Relaxed structures from a DFT study of Zr on Ru's site at the prismatic ⟨a⟩ edge dislocation in Ru (P63/mmc)

They can include metastable forms and reference structures, such as a clean host or a free molecule. Learned potentials proposed many of the starting structures, and made any amorphous part.

The defect in the dipole's cell (Ru647Zr), relaxed in PBEsol with the first 418 atoms held:
648
Lattice="36.5623 0 0 1.2785 27.9945 0 0 0 8.4954" pbc="T T T"
Ru 16.396 1.511 0.001
Ru 13.59 1.647 0.001
Ru 35.95 1.571 0.001
Ru 2.203 1.706 0.001
Ru 5.069 1.844 0.001
Ru 10.767 1.772 0.001
Ru 7.897 1.909 0.001
Ru 20.654 3.629 0.001
Ru 17.89 3.741 0.001
Ru 31.65 3.666 0.001
Ru 34.426 3.784 0.001
Ru 0.657 3.914 0.001
Ru 15.121 3.865 0.001
Ru 12.313 3.998 0.001
Ru 3.474 4.056 0.001
Ru 9.509 4.143 0.001
Ru 6.395 4.243 0.001
Ru 22.066 5.915 0.001
Ru 24.777 5.869 0.001
Ru 27.488 5.876 0.001
Ru 30.207 5.932 0.001
Ru 19.352 6 0.001
Ru 32.933 6.026 0.001
Ru 16.627 6.112 0.001
Ru 35.669 6.143 0.001
Ru 13.882 6.231 0.001
Ru 1.887 6.271 0.001
Ru 4.671 6.44 0
Ru 8.126 6.424 0.002
Ru 11.076 6.373 0.001
Ru 23.445 8.224 0.001
Ru 26.122 8.202 0.002
Ru 28.802 8.229 0.001
Ru 20.774 8.295 0.001
Ru 31.477 8.304 0.001
Ru 18.115 8.397 0.001
Ru 34.137 8.417 0.001
Ru 15.479 8.521 0.001
Ru 36.764 8.554 0.001
Ru 2.775 8.739 0.001
Ru 12.884 8.674 0.001
Ru 5.314 8.927 0
Ru 10.343 8.872 0.001
Ru 7.816 8.973 0
Ru 24.787 10.545 0.002
Ru 27.44 10.544 0.001
Ru 22.142 10.601 0.001
Ru 30.089 10.6 0.002
Ru 19.509 10.702 0.001
Ru 32.725 10.705 0.001
Ru 16.89 10.828 0.001
Ru 35.343 10.842 0.001
Ru 1.378 11.002 0.001
Ru 14.286 10.968 0.001
Ru 11.699 11.111 0
Ru 3.963 11.15 0
Ru 9.12 11.232 0
Ru 6.54 11.268 0
Ru 20.863 13.015 0.002
Ru 18.256 13.143 0.001
Ru 33.964 13.14 0.001
Ru 15.657 13.281 0.001
Ru 36.562 13.297 0.001
Ru 2.6 13.446 0.001
Ru 13.059 13.422 0.001
Ru 10.453 13.534 0
Ru 5.211 13.555 0
Ru 7.834 13.588 0
Ru 17.01 15.596 0.001
Ru 1.245 15.732 0.001
Ru 14.404 15.726 0.001
Ru 3.868 15.844 0.001
Ru 11.784 15.834 0.001
Ru 6.508 15.903 0
Ru 9.151 15.898 0
Ru 15.769 18.034 0.001
Ru 2.503 18.141 0.001
Ru 13.133 18.141 0.001
Ru 5.159 18.216 0.001
Ru 7.822 18.243 0
Ru 10.483 18.217 0.001
Ru 14.523 20.439 0.001
Ru 3.776 20.514 0.001
Ru 11.845 20.524 0.001
Ru 6.469 20.566 0.001
Ru 9.158 20.57 0.001
Ru 15.982 22.708 0.001
Ru 2.343 22.786 0.001
Ru 13.249 22.813 0.001
Ru 5.077 22.868 0.001
Ru 7.804 22.904 0.001
Ru 10.526 22.884 0.001
Ru 3.651 25.136 0.001
Ru 14.694 25.067 0.001
Ru 6.417 25.216 0.001
Ru 9.171 25.229 0.001
Ru 11.925 25.176 0.001
Ru 16.175 27.292 0.001
Ru 2.173 27.36 0.001
Ru 13.38 27.418 0.001
Ru 4.981 27.483 0.001
Ru 10.567 27.534 0.001
Ru 7.786 27.562 0.001
Ru 14.957 0.839 2.125
Ru 0.827 0.902 2.125
Ru 3.659 1.037 2.125
Ru 12.157 0.965 2.125
Ru 6.496 1.134 2.125
Ru 9.307 1.102 2.125
Ru 19.245 2.928 2.125
Ru 16.472 3.05 2.125
Ru 33.07 2.978 2.125
Ru 35.86 3.106 2.125
Ru 2.108 3.243 2.125
Ru 13.678 3.187 2.125
Ru 10.872 3.315 2.124
Ru 4.968 3.399 2.125
Ru 7.934 3.515 2.124
Ru 23.413 5.112 2.125
Ru 26.134 5.093 2.125
Ru 28.861 5.13 2.125
Ru 20.689 5.183 2.125
Ru 31.595 5.213 2.125
Ru 17.957 5.288 2.125
Ru 34.339 5.323 2.125
Ru 0.541 5.446 2.125
Ru 15.217 5.404 2.125
Ru 12.43 5.527 2.125
Ru 3.346 5.568 2.125
Ru 6.318 5.638 2.125
Ru 9.603 5.611 2.124
Ru 24.779 7.427 2.125
Ru 27.469 7.432 2.125
Ru 22.092 7.472 2.125
Ru 30.161 7.484 2.125
Ru 19.414 7.556 2.125
Ru 32.845 7.577 2.125
Ru 16.748 7.666 2.125
Ru 35.508 7.695 2.125
Ru 1.57 7.84 2.125
Ru 14.112 7.795 2.125
Ru 4.108 8.04 2.125
Ru 6.596 8.019 2.122
Ru 11.534 7.96 2.124
Ru 9.025 8.075 2.125
Ru 23.453 9.779 2.125
Ru 26.115 9.755 2.125
Ru 28.778 9.782 2.125
Ru 20.803 9.855 2.125
Ru 31.433 9.858 2.125
Ru 18.169 9.961 2.125
Ru 34.069 9.974 2.125
Ru 15.552 10.085 2.125
Ru 36.681 10.11 2.125
Ru 12.957 10.219 2.124
Ru 2.706 10.267 2.124
Ru 5.28 10.43 2.124
Ru 10.38 10.374 2.124
Ru 7.823 10.495 2.124
Ru 22.152 12.162 2.125
Ru 19.533 12.269 2.125
Ru 32.691 12.267 2.125
Ru 16.926 12.399 2.125
Ru 35.298 12.409 2.125
Ru 14.328 12.541 2.125
Ru 1.331 12.571 2.125
Ru 3.927 12.704 2.124
Ru 11.735 12.678 2.124
Ru 6.529 12.803 2.124
Ru 9.135 12.777 2.124
Ru 18.28 14.714 2.125
Ru 15.679 14.852 2.125
Ru 36.534 14.86 2.125
Ru 2.579 14.997 2.124
Ru 13.073 14.981 2.124
Ru 5.198 15.096 2.124
Ru 7.83 15.126 2.124
Ru 10.457 15.081 2.124
Ru 17.046 17.167 2.125
Ru 1.212 17.295 2.125
Ru 14.427 17.294 2.125
Ru 3.847 17.399 2.124
Ru 11.796 17.395 2.124
Ru 6.497 17.454 2.124
Ru 9.149 17.451 2.124
Ru 15.822 19.598 2.125
Ru 2.46 19.695 2.125
Ru 13.163 19.7 2.124
Ru 5.136 19.769 2.124
Ru 7.815 19.795 2.124
Ru 10.493 19.772 2.124
Ru 14.585 21.995 2.125
Ru 3.73 22.066 2.125
Ru 6.45 22.121 2.124
Ru 9.16 22.127 2.124
Ru 11.872 22.081 2.124
Ru 2.289 24.333 2.125
Ru 16.049 24.255 2.125
Ru 5.052 24.422 2.124
Ru 10.537 24.442 2.125
Ru 13.284 24.367 2.125
Ru 7.796 24.463 2.124
Ru 17.544 26.485 2.125
Ru 14.748 26.611 2.125
Ru 37.363 26.559 2.125
Ru 3.606 26.682 2.125
Ru 11.949 26.733 2.125
Ru 6.4 26.777 2.125
Ru 9.174 26.795 2.124
Ru 16.396 1.511 4.249
Ru 13.59 1.647 4.249
Ru 35.95 1.571 4.249
Ru 2.203 1.706 4.249
Ru 5.069 1.844 4.248
Ru 10.767 1.772 4.249
Ru 7.897 1.909 4.248
Ru 20.654 3.629 4.249
Ru 17.89 3.741 4.249
Ru 31.65 3.666 4.249
Ru 34.426 3.784 4.249
Ru 0.657 3.914 4.249
Ru 15.121 3.864 4.249
Ru 12.313 3.998 4.249
Ru 3.474 4.056 4.248
Ru 9.509 4.143 4.249
Ru 6.395 4.243 4.249
Ru 22.066 5.915 4.249
Ru 24.777 5.869 4.249
Ru 27.488 5.876 4.249
Ru 30.207 5.932 4.249
Ru 19.352 6 4.249
Ru 32.933 6.026 4.249
Ru 16.627 6.112 4.249
Ru 35.669 6.143 4.249
Ru 13.882 6.231 4.248
Ru 1.887 6.271 4.248
Ru 4.671 6.439 4.248
Ru 8.126 6.424 4.25
Ru 11.076 6.373 4.249
Ru 23.445 8.224 4.249
Ru 26.122 8.202 4.249
Ru 28.802 8.229 4.249
Ru 20.774 8.295 4.249
Ru 31.477 8.304 4.249
Ru 18.115 8.397 4.249
Ru 34.137 8.417 4.249
Ru 15.479 8.521 4.249
Ru 36.764 8.554 4.249
Ru 2.775 8.739 4.248
Ru 12.884 8.674 4.248
Ru 5.314 8.927 4.248
Ru 10.343 8.872 4.249
Ru 7.816 8.973 4.247
Ru 24.787 10.545 4.249
Ru 27.44 10.544 4.249
Ru 22.142 10.601 4.249
Ru 30.089 10.6 4.249
Ru 19.509 10.702 4.249
Ru 32.725 10.705 4.249
Ru 16.89 10.828 4.249
Ru 35.343 10.842 4.249
Ru 1.378 11.002 4.248
Ru 14.286 10.968 4.249
Ru 11.699 11.111 4.248
Ru 3.963 11.15 4.248
Ru 9.12 11.232 4.248
Ru 6.54 11.268 4.248
Ru 20.863 13.015 4.249
Ru 18.256 13.143 4.249
Ru 33.964 13.14 4.249
Ru 15.657 13.281 4.249
Ru 36.562 13.297 4.249
Ru 2.6 13.446 4.248
Ru 13.059 13.422 4.248
Ru 10.453 13.534 4.248
Ru 5.211 13.555 4.248
Ru 7.834 13.588 4.248
Ru 17.01 15.596 4.249
Ru 1.245 15.732 4.248
Ru 14.404 15.726 4.248
Ru 3.868 15.844 4.248
Ru 11.784 15.834 4.248
Ru 6.508 15.903 4.248
Ru 9.151 15.898 4.248
Ru 15.769 18.034 4.249
Ru 2.503 18.141 4.248
Ru 13.133 18.141 4.248
Ru 5.159 18.216 4.248
Ru 7.822 18.243 4.248
Ru 10.483 18.217 4.248
Ru 14.523 20.439 4.248
Ru 3.776 20.514 4.248
Ru 11.845 20.524 4.248
Ru 6.469 20.566 4.248
Ru 9.158 20.57 4.248
Ru 15.982 22.708 4.249
Ru 2.343 22.786 4.249
Ru 13.249 22.813 4.248
Ru 5.077 22.868 4.248
Ru 7.804 22.904 4.248
Ru 10.526 22.884 4.248
Ru 3.651 25.136 4.249
Ru 14.694 25.067 4.249
Ru 6.417 25.216 4.248
Ru 9.171 25.229 4.248
Ru 11.925 25.176 4.248
Ru 16.175 27.292 4.249
Ru 2.173 27.36 4.249
Ru 13.38 27.418 4.249
Ru 4.981 27.483 4.249
Ru 10.567 27.534 4.248
Ru 7.786 27.562 4.248
Ru 14.957 0.839 6.372
Ru 0.827 0.902 6.372
Ru 3.659 1.037 6.372
Ru 12.157 0.965 6.373
Ru 6.496 1.134 6.372
Ru 9.307 1.102 6.372
Ru 19.245 2.928 6.373
Ru 16.472 3.05 6.373
Ru 33.07 2.978 6.373
Ru 35.86 3.106 6.372
Ru 2.108 3.243 6.372
Ru 13.678 3.187 6.373
Ru 10.872 3.315 6.372
Ru 4.968 3.399 6.372
Ru 7.934 3.515 6.372
Ru 23.413 5.112 6.373
Ru 26.134 5.093 6.373
Ru 28.861 5.13 6.373
Ru 20.689 5.183 6.373
Ru 31.595 5.213 6.373
Ru 17.957 5.288 6.373
Ru 34.339 5.323 6.372
Ru 0.541 5.446 6.372
Ru 15.217 5.404 6.373
Ru 12.43 5.527 6.373
Ru 3.346 5.568 6.373
Ru 6.318 5.638 6.373
Ru 9.602 5.611 6.372
Ru 24.779 7.427 6.373
Ru 27.469 7.432 6.373
Ru 22.092 7.472 6.373
Ru 30.161 7.484 6.373
Ru 19.414 7.556 6.373
Ru 32.845 7.577 6.372
Ru 16.748 7.666 6.373
Ru 35.508 7.695 6.373
Ru 1.57 7.84 6.373
Ru 14.112 7.795 6.372
Ru 4.108 8.04 6.372
Ru 6.596 8.019 6.37
Ru 11.534 7.96 6.372
Ru 9.025 8.075 6.372
Ru 23.453 9.779 6.373
Ru 26.115 9.755 6.373
Ru 28.778 9.782 6.373
Ru 20.803 9.855 6.373
Ru 31.433 9.858 6.373
Ru 18.169 9.961 6.373
Ru 34.069 9.974 6.373
Ru 15.552 10.085 6.372
Ru 36.681 10.11 6.372
Ru 12.957 10.219 6.372
Ru 2.706 10.267 6.372
Ru 5.28 10.43 6.371
Ru 10.38 10.374 6.372
Ru 7.823 10.495 6.371
Ru 22.152 12.162 6.373
Ru 19.533 12.269 6.373
Ru 32.691 12.267 6.373
Ru 16.926 12.399 6.372
Ru 35.298 12.409 6.372
Ru 14.328 12.541 6.372
Ru 1.331 12.571 6.372
Ru 3.927 12.704 6.372
Ru 11.735 12.678 6.372
Ru 6.529 12.803 6.371
Ru 9.135 12.777 6.371
Ru 18.28 14.714 6.372
Ru 15.679 14.852 6.372
Ru 36.534 14.86 6.372
Ru 2.579 14.997 6.372
Ru 13.073 14.981 6.372
Ru 5.198 15.096 6.371
Ru 7.83 15.126 6.372
Ru 10.457 15.081 6.371
Ru 17.046 17.167 6.372
Ru 1.212 17.295 6.372
Ru 14.427 17.294 6.372
Ru 3.847 17.399 6.372
Ru 11.796 17.395 6.372
Ru 6.497 17.454 6.372
Ru 9.149 17.451 6.372
Ru 15.822 19.598 6.372
Ru 2.46 19.695 6.372
Ru 13.163 19.7 6.372
Ru 5.136 19.769 6.372
Ru 7.815 19.795 6.372
Ru 10.493 19.772 6.372
Ru 14.585 21.995 6.372
Ru 3.73 22.066 6.372
Ru 6.45 22.121 6.372
Ru 9.16 22.127 6.372
Ru 11.872 22.081 6.372
Ru 2.289 24.333 6.372
Ru 16.049 24.255 6.372
Ru 5.052 24.422 6.372
Ru 10.537 24.442 6.372
Ru 13.284 24.367 6.372
Ru 7.796 24.463 6.372
Ru 17.544 26.485 6.372
Ru 14.748 26.611 6.372
Ru 37.363 26.559 6.372
Ru 3.606 26.682 6.372
Ru 11.949 26.733 6.372
Ru 6.4 26.777 6.372
Ru 9.174 26.795 6.372
Ru 24.766 1.204 0.001
Ru 27.538 1.224 0.001
Ru 21.984 1.264 0.001
Ru 30.34 1.32 0.001
Ru 19.191 1.384 0.001
Ru 33.139 1.44 0.001
Ru 26.142 3.536 0.002
Ru 23.402 3.553 0.001
Ru 28.887 3.576 0.002
Ru 23.478 12.912 0.002
Ru 26.106 12.868 0.002
Ru 28.738 12.9 0.002
Ru 31.358 12.996 0.001
Ru 24.801 15.216 0.002
Ru 27.406 15.193 0.002
Ru 22.201 15.321 0.001
Ru 30.014 15.282 0.002
Ru 32.607 15.428 0.001
Ru 19.608 15.451 0.001
Ru 35.201 15.589 0.001
Ru 26.109 17.501 0.002
Ru 28.673 17.528 0.002
Ru 23.555 17.614 0.001
Ru 31.237 17.728 0.002
Ru 20.978 17.774 0.001
Ru 18.384 17.908 0.001
Ru 33.82 17.885 0.001
Ru 36.431 18.024 0.001
Ru 27.373 19.825 0.002
Ru 22.389 20.023 0.001
Ru 24.93 19.992 0.001
Ru 29.822 19.979 0.001
Ru 19.823 20.197 0.001
Ru 32.375 20.158 0.001
Ru 17.187 20.327 0.001
Ru 34.993 20.302 0.001
Ru 1.093 20.421 0.001
Zr 27.479 22.329 0.001
Ru 24.344 22.352 0.002
Ru 30.63 22.411 0.001
Ru 21.477 22.47 0.001
Ru 18.717 22.589 0.001
Ru 33.408 22.556 0.001
Ru 36.164 22.675 0.001
Ru 25.876 24.561 0.002
Ru 29.054 24.628 0.001
Ru 23.074 24.67 0.001
Ru 20.24 24.813 0.001
Ru 31.83 24.755 0.002
Ru 17.466 24.945 0.001
Ru 34.657 24.896 0.001
Ru 37.432 25.021 0.001
Ru 27.437 26.843 0.002
Ru 24.628 26.917 0.001
Ru 21.781 27.023 0.001
Ru 30.29 26.979 0.001
Ru 33.118 27.095 0.001
Ru 18.976 27.16 0.001
Ru 35.927 27.231 0.001
Ru 26.15 0.43 2.125
Ru 23.367 0.471 2.128
Ru 28.968 0.531 2.125
Ru 20.556 0.577 2.124
Ru 31.768 0.639 2.124
Ru 17.763 0.705 2.125
Ru 34.581 0.772 2.125
Ru 22.012 2.82 2.125
Ru 24.771 2.768 2.126
Ru 27.52 2.783 2.126
Ru 30.292 2.866 2.124
Ru 24.785 12.098 2.125
Ru 27.429 12.094 2.125
Ru 30.068 12.153 2.125
Ru 26.101 14.407 2.126
Ru 28.726 14.441 2.127
Ru 23.483 14.46 2.126
Ru 31.339 14.547 2.126
Ru 20.877 14.573 2.125
Ru 33.937 14.702 2.125
Ru 27.395 16.731 2.127
Ru 24.814 16.76 2.123
Ru 29.98 16.836 2.127
Ru 22.237 16.885 2.126
Ru 19.648 17.023 2.125
Ru 32.562 16.994 2.126
Ru 35.158 17.155 2.125
Ru 26.11 19.034 2.128
Ru 28.634 19.043 2.126
Ru 23.595 19.126 2.109
Ru 21.05 19.319 2.128
Ru 31.162 19.264 2.122
Ru 33.737 19.442 2.126
Ru 18.456 19.472 2.126
Ru 36.364 19.582 2.125
Ru 22.797 21.599 2.113
Ru 32.076 21.722 2.127
Ru 20.046 21.765 2.126
Ru 17.304 21.88 2.124
Ru 34.836 21.856 2.126
Ru 1.008 21.971 2.125
Ru 24.397 23.822 2.119
Ru 30.465 23.93 2.117
Ru 21.618 24.002 2.12
Ru 18.809 24.129 2.126
Ru 33.293 24.09 2.125
Ru 36.078 24.213 2.125
Ru 26.002 26.089 2.138
Ru 23.181 26.219 2.125
Ru 28.914 26.174 2.123
Ru 20.337 26.348 2.124
Ru 31.734 26.295 2.125
Ru 34.562 26.43 2.125
Ru 29.268 21.539 2.174
Ru 27.588 23.854 2.186
Ru 25.915 21.593 2.394
Ru 24.77 1.2 4.249
Ru 27.536 1.218 4.249
Ru 21.983 1.264 4.249
Ru 30.345 1.326 4.249
Ru 19.19 1.385 4.249
Ru 33.14 1.44 4.249
Ru 26.142 3.536 4.249
Ru 23.401 3.553 4.249
Ru 28.888 3.577 4.249
Ru 23.478 12.913 4.249
Ru 26.105 12.869 4.249
Ru 28.738 12.9 4.249
Ru 31.357 12.998 4.249
Ru 24.8 15.218 4.249
Ru 27.406 15.193 4.249
Ru 22.2 15.316 4.249
Ru 30.012 15.287 4.249
Ru 32.606 15.426 4.249
Ru 19.609 15.452 4.249
Ru 35.201 15.589 4.249
Ru 26.111 17.498 4.249
Ru 23.555 17.622 4.249
Ru 28.659 17.555 4.25
Ru 31.234 17.73 4.249
Ru 20.977 17.772 4.249
Ru 18.384 17.908 4.249
Ru 33.819 17.886 4.249
Ru 36.431 18.024 4.249
Ru 24.906 19.891 4.249
Ru 29.823 19.941 4.249
Ru 22.405 20.034 4.25
Ru 19.822 20.203 4.249
Ru 32.367 20.158 4.249
Ru 17.187 20.328 4.249
Ru 34.992 20.304 4.249
Ru 1.093 20.421 4.249
Ru 24.234 22.369 4.249
Ru 27.695 22.414 4.249
Ru 30.617 22.428 4.249
Ru 21.485 22.468 4.249
Ru 18.709 22.589 4.249
Ru 33.408 22.556 4.249
Ru 36.165 22.675 4.249
Ru 25.931 24.461 4.249
Ru 29.062 24.637 4.249
Ru 23.063 24.687 4.249
Ru 20.246 24.81 4.249
Ru 31.829 24.755 4.249
Ru 17.464 24.946 4.248
Ru 34.655 24.896 4.249
Ru 37.432 25.021 4.249
Ru 27.445 26.849 4.249
Ru 24.62 26.901 4.249
Ru 21.777 27.029 4.249
Ru 30.306 26.988 4.249
Ru 33.116 27.095 4.249
Ru 18.978 27.16 4.249
Ru 35.928 27.231 4.249
Ru 27.334 19.969 4.252
Ru 25.909 21.591 6.106
Ru 29.268 21.539 6.324
Ru 27.586 23.854 6.311
Ru 26.15 0.43 6.374
Ru 23.367 0.471 6.37
Ru 28.968 0.531 6.373
Ru 20.556 0.577 6.374
Ru 31.768 0.639 6.373
Ru 17.763 0.705 6.372
Ru 34.581 0.772 6.372
Ru 22.012 2.82 6.373
Ru 24.77 2.768 6.372
Ru 27.52 2.784 6.372
Ru 30.292 2.866 6.373
Ru 24.785 12.097 6.373
Ru 27.429 12.094 6.373
Ru 30.068 12.153 6.373
Ru 26.101 14.407 6.373
Ru 28.726 14.441 6.372
Ru 23.483 14.46 6.372
Ru 31.339 14.547 6.372
Ru 20.877 14.573 6.374
Ru 33.937 14.702 6.373
Ru 27.396 16.731 6.372
Ru 24.814 16.76 6.375
Ru 29.981 16.836 6.372
Ru 22.237 16.885 6.373
Ru 19.648 17.023 6.373
Ru 32.562 16.994 6.372
Ru 35.158 17.155 6.372
Ru 26.11 19.033 6.37
Ru 28.634 19.043 6.373
Ru 23.595 19.126 6.389
Ru 21.049 19.319 6.37
Ru 31.162 19.264 6.376
Ru 33.737 19.442 6.372
Ru 18.456 19.472 6.372
Ru 36.364 19.582 6.373
Ru 22.798 21.6 6.384
Ru 32.075 21.722 6.371
Ru 20.046 21.765 6.372
Ru 17.304 21.88 6.373
Ru 34.836 21.855 6.372
Ru 1.008 21.971 6.372
Ru 24.398 23.823 6.378
Ru 30.465 23.929 6.382
Ru 21.618 24.002 6.377
Ru 18.809 24.129 6.371
Ru 33.293 24.09 6.373
Ru 36.078 24.213 6.372
Ru 26.003 26.089 6.36
Ru 23.181 26.22 6.372
Ru 28.913 26.174 6.375
Ru 20.337 26.348 6.373
Ru 31.734 26.294 6.372
Ru 34.562 26.43 6.372
